Relaxed structures: R3m KNO3(11-20) on I-42d CuGaS2(110)

3 cells of KNO3(11-20) on 2 of CuGaS2(110), with [1-102] along [1-11]; the film is strained by +2.1% and −0.8% in the plane and +0.2% along its normal. The learned potential PET-MAD placed the film on the substrate, for up to three pairs of terminations. DFT then relaxed up to 6 Å on each side of the interface, with the rest of the substrate held and the rest of the film rigid, and the same atoms of each slab alone.

The interface (24 Cu, 24 Ga, 21 K, 21 N, 63 O and 48 S atoms), relaxed in r2SCAN+rVV10:
201
Lattice="6.4373 0 0 2.3081 12.1945 0 0 0 56" pbc="T T F"
S 3.248 2.337 7.507
S 7.621 8.434 7.507
S 5.389 5.406 7.831
S 3.324 11.504 7.831
Ga 2.928 0.373 8.352
Cu 5.068 3.237 8.36
Ga 7.301 6.471 8.352
Cu 3.003 9.334 8.36
Cu 2.353 2.87 9.528
Cu 6.726 8.968 9.528
S 6.526 2.283 9.739
S 2.195 5.25 9.706
Ga 4.312 6.092 9.704
S 4.461 8.38 9.739
S 6.568 11.347 9.706
Ga 8.684 12.189 9.704
S 3.263 2.287 11.573
Ga 5.424 3.061 11.583
S 5.42 5.346 11.59
Cu 7.58 6.093 11.568
S 7.636 8.384 11.573
Ga 3.359 9.158 11.583
S 3.355 11.443 11.59
Cu 5.516 12.19 11.568
Cu 0 0 13.459
S 6.467 2.285 13.461
Ga 2.186 3.049 13.459
S 2.218 5.337 13.457
Cu 4.373 6.097 13.459
S 4.402 8.382 13.461
Ga 6.559 9.146 13.459
S 6.59 11.434 13.457
Ga 3.219 0 15.335
S 3.25 2.288 15.336
Cu 5.405 3.049 15.335
S 5.434 5.334 15.333
Ga 1.154 6.097 15.335
S 7.623 8.385 15.336
Cu 3.34 9.146 15.335
S 3.37 11.431 15.333
Ga 0 0 17.21
S 6.469 2.288 17.209
Cu 2.186 3.049 17.21
S 2.216 5.334 17.212
Ga 4.373 6.097 17.21
S 4.404 8.385 17.209
Cu 6.559 9.146 17.21
S 6.588 11.431 17.212
Cu 3.219 0 19.086
S 3.248 2.285 19.084
Ga 5.405 3.049 19.086
S 5.436 5.337 19.088
Cu 1.154 6.097 19.086
S 7.621 8.382 19.084
Ga 3.34 9.146 19.086
S 3.372 11.434 19.088
Cu 0 0 20.962
S 6.467 2.285 20.964
Ga 2.186 3.049 20.962
S 2.218 5.337 20.96
Cu 4.373 6.097 20.962
S 4.402 8.382 20.964
Ga 6.559 9.146 20.962
S 6.59 11.434 20.96
Ga 3.219 0 22.838
S 3.25 2.288 22.84
Cu 5.405 3.049 22.838
S 5.434 5.334 22.836
Ga 1.154 6.097 22.838
S 7.623 8.385 22.84
Cu 3.34 9.146 22.838
S 3.37 11.431 22.836
Ga 0.008 0.014 24.695
S 6.487 2.298 24.684
Cu 2.193 3.079 24.697
S 2.21 5.358 24.74
Ga 4.377 6.091 24.715
S 4.357 8.379 24.722
Cu 6.532 9.111 24.739
S 6.607 11.411 24.711
S 3.294 2.246 26.511
S 3.442 11.413 26.535
Ga 5.427 3.057 26.568
S 5.492 5.341 26.576
Ga 3.219 9.13 26.569
Cu 1.254 6.051 26.727
S 7.501 8.357 26.697
Cu 5.681 12.141 26.683
Cu 6.013 0.089 27.842
Cu 4.043 6.198 28.016
Ga 2.162 3.118 28.26
Ga 6.236 9.369 28.338
S 6.507 2.229 28.396
S 4.189 8.406 28.486
S 2.158 5.272 28.666
S 6.479 11.516 28.728
O 3.318 2.18 29.674
O 6.752 8.675 30.324
O 5.224 5.237 30.537
K 2.59 10.566 30.675
N 2.844 1.923 30.843
O 1.773 2.409 31.192
O 5.177 9.923 31.188
K 5.707 2.692 31.313
N 4.308 5.531 31.327
K 7.605 6.288 31.338
N 5.96 8.981 31.312
O 3.839 6.686 31.364
O 3.521 1.208 31.605
O 3.84 4.648 32.114
O 6.059 8.317 32.348
O 0.35 0.295 32.776
O 2.562 9.027 32.968
O 0.795 4.165 33.092
N 6.509 0.818 33.877
O 5.704 1.772 33.944
K 4.861 10.8 33.866
K 3.062 2.701 33.956
O 6.673 6.046 34.021
K 4.024 6.849 34.018
N 1.87 9.302 33.984
O 7.509 10.257 33.966
N 7.192 4.905 34.093
O 0.634 0.407 34.928
O 2.02 8.62 35.03
O 1.275 4.523 35.174
O 3.671 0.436 35.577
O 4.44 4.501 35.577
O 5.21 8.565 35.577
N 3.385 0.974 36.678
O 2.846 2.094 36.676
K 6.439 2.711 36.68
N 4.155 5.039 36.678
O 3.615 6.159 36.676
K 7.208 6.776 36.68
N 4.924 9.104 36.678
O 4.385 10.224 36.676
K 7.977 10.841 36.68
O 3.665 0.435 37.779
O 4.435 4.5 37.779
O 5.204 8.565 37.779
O 0.452 0.436 38.301
O 1.222 4.501 38.301
O 1.991 8.565 38.301
N 6.604 0.974 39.401
O 6.065 2.094 39.4
K 3.22 2.711 39.404
N 7.373 5.039 39.401
O 6.834 6.159 39.4
K 3.989 6.776 39.404
N 8.143 9.104 39.401
O 7.603 10.224 39.4
K 4.759 10.841 39.404
O 0.447 0.435 40.503
O 1.216 4.5 40.503
O 1.985 8.565 40.503
O 3.671 0.436 41.024
O 4.44 4.501 41.024
O 5.21 8.565 41.024
N 3.385 0.974 42.125
O 2.846 2.094 42.124
K 6.439 2.711 42.128
N 4.155 5.039 42.125
O 3.615 6.159 42.124
K 7.208 6.776 42.128
N 4.924 9.104 42.125
O 4.385 10.224 42.124
K 7.977 10.841 42.128
O 3.665 0.435 43.226
O 4.435 4.5 43.226
O 5.204 8.565 43.226
O 0.484 0.45 43.777
O 1.254 4.514 43.777
O 2.023 8.579 43.777
N 6.581 0.966 44.866
O 5.939 2.04 44.878
K 3.219 2.704 44.884
N 7.35 5.031 44.866
O 6.708 6.105 44.878
K 3.988 6.769 44.884
N 8.119 9.096 44.866
O 7.477 10.17 44.878
K 4.758 10.834 44.884
O 0.488 0.43 45.944
O 1.257 4.495 45.944
O 2.027 8.56 45.944
O 3.737 0.39 46.534
O 4.507 4.455 46.534
O 5.276 8.52 46.534
N 3.642 1.123 47.555
O 2.724 1.963 47.632
K 6.526 2.716 47.597
N 4.411 5.188 47.555
O 3.493 6.027 47.632
K 7.295 6.781 47.597
N 5.181 9.252 47.555
O 4.263 10.092 47.632
K 8.064 10.846 47.597
O 4.496 1.024 48.465
O 5.266 5.089 48.465
O 6.035 9.153 48.465

The strained slab of R3m KNO3(11-20) alone (21 K, 21 N and 63 O atoms), relaxed in r2SCAN+rVV10:
105
Lattice="6.4373 0 0 2.3081 12.1945 0 0 0 32" pbc="T T F"
O 4.498 0.974 6.97
O 5.268 5.039 6.97
O 6.035 9.103 6.968
O 2.718 1.912 7.796
K 6.512 2.668 7.817
O 3.487 5.977 7.795
K 7.281 6.733 7.817
O 4.253 10.039 7.794
K 8.049 10.797 7.817
N 3.634 1.067 7.874
N 4.404 5.133 7.874
N 5.171 9.196 7.873
O 3.717 0.319 8.886
O 4.488 4.386 8.887
O 5.257 8.451 8.887
O 0.475 0.378 9.465
O 1.246 4.444 9.466
O 2.014 8.509 9.466
N 6.555 0.914 10.541
O 5.909 1.987 10.522
K 3.183 2.638 10.525
N 7.325 4.979 10.541
O 6.68 6.053 10.523
K 3.953 6.703 10.525
N 8.094 9.044 10.542
O 7.447 10.117 10.524
K 4.721 10.767 10.525
O 0.449 0.396 11.635
O 1.218 4.461 11.635
O 1.989 8.527 11.635
O 3.634 0.378 12.175
O 4.403 4.443 12.175
O 5.172 8.507 12.175
N 3.348 0.916 13.276
O 2.808 2.036 13.274
K 6.401 2.653 13.278
N 4.117 4.981 13.276
O 3.578 6.101 13.274
K 7.17 6.718 13.278
N 4.887 9.046 13.276
O 4.347 10.166 13.274
K 7.94 10.783 13.278
O 3.628 0.377 14.377
O 4.397 4.442 14.377
O 5.167 8.507 14.377
O 0.415 0.378 14.899
O 1.184 4.443 14.899
O 1.954 8.507 14.899
N 6.566 0.916 16
O 6.027 2.036 15.998
K 3.183 2.653 16.002
N 7.336 4.981 16
O 6.797 6.101 15.998
K 3.952 6.718 16.002
N 8.105 9.046 16
O 7.566 10.166 15.998
K 4.721 10.783 16.002
O 0.409 0.377 17.101
O 1.179 4.442 17.101
O 1.948 8.507 17.101
O 3.634 0.378 17.623
O 4.403 4.443 17.623
O 5.172 8.507 17.623
N 3.348 0.916 18.723
O 2.808 2.036 18.722
K 6.401 2.653 18.726
N 4.117 4.981 18.723
O 3.578 6.101 18.722
K 7.17 6.718 18.726
N 4.887 9.046 18.723
O 4.347 10.166 18.722
K 7.94 10.783 18.726
O 3.628 0.377 19.825
O 4.397 4.442 19.825
O 5.167 8.507 19.825
O 0.447 0.392 20.375
O 1.216 4.457 20.375
O 1.986 8.521 20.375
N 6.543 0.908 21.464
O 5.901 1.982 21.476
K 3.181 2.646 21.483
N 7.313 4.973 21.464
O 6.671 6.047 21.476
K 3.951 6.711 21.483
N 8.082 9.038 21.464
O 7.44 10.112 21.476
K 4.72 10.776 21.483
O 0.45 0.372 22.542
O 1.22 4.437 22.542
O 1.989 8.502 22.542
O 3.7 0.332 23.132
O 4.469 4.397 23.132
O 5.239 8.462 23.132
N 3.604 1.065 24.153
O 2.687 1.905 24.23
K 6.488 2.658 24.195
N 4.374 5.13 24.153
O 3.456 5.97 24.23
K 7.257 6.723 24.195
N 5.143 9.194 24.153
O 4.226 10.034 24.23
K 8.027 10.788 24.195
O 4.459 0.966 25.063
O 5.228 5.031 25.063
O 5.998 9.095 25.063
